Relaxed structures: P4/mmm FePt(001) on Pnnm FeAs2(101)

5 cells of FePt(001) on 1 of FeAs2(101), with [2-10] along [010]; the film is strained by −2.1% and −2.4% in the plane and +2.5% along its normal. The learned potential PET-MAD placed the film on the substrate, for up to three pairs of terminations. DFT then relaxed up to 6 Å on each side of the interface, with the rest of the substrate held and the rest of the film rigid, and the same atoms of each slab alone.

The strained slab of P4/mmm FePt(001) alone (20 Fe and 20 Pt atoms), relaxed in r2SCAN+rVV10:
40
Lattice="5.9521 0 0 0 5.9724 0 0 0 26.88" pbc="T T F"
Fe 1.917 1.073 6.801
Fe 4.298 2.268 6.801
Fe 0.726 3.462 6.801
Fe 3.107 4.657 6.801
Fe 5.488 5.851 6.801
Pt 3.702 0.476 8.675
Pt 0.131 1.671 8.675
Pt 2.512 2.865 8.675
Pt 4.893 4.059 8.675
Pt 1.321 5.254 8.675
Fe 1.917 1.073 10.592
Fe 4.297 2.268 10.592
Fe 0.726 3.462 10.592
Fe 3.107 4.657 10.592
Fe 5.488 5.851 10.592
Pt 3.702 0.476 12.49
Pt 0.131 1.671 12.49
Pt 2.512 2.865 12.49
Pt 4.893 4.059 12.49
Pt 1.321 5.254 12.49
Fe 1.916 1.073 14.39
Fe 4.297 2.268 14.39
Fe 0.726 3.462 14.39
Fe 3.107 4.657 14.39
Fe 5.488 5.851 14.39
Pt 3.702 0.476 16.29
Pt 0.131 1.671 16.29
Pt 2.512 2.865 16.29
Pt 4.893 4.059 16.29
Pt 1.321 5.254 16.29
Fe 1.916 1.073 18.19
Fe 4.297 2.268 18.19
Fe 0.726 3.462 18.19
Fe 3.107 4.657 18.19
Fe 5.488 5.851 18.19
Pt 3.702 0.476 20.09
Pt 0.131 1.671 20.09
Pt 2.512 2.865 20.09
Pt 4.893 4.059 20.09
Pt 1.321 5.254 20.09
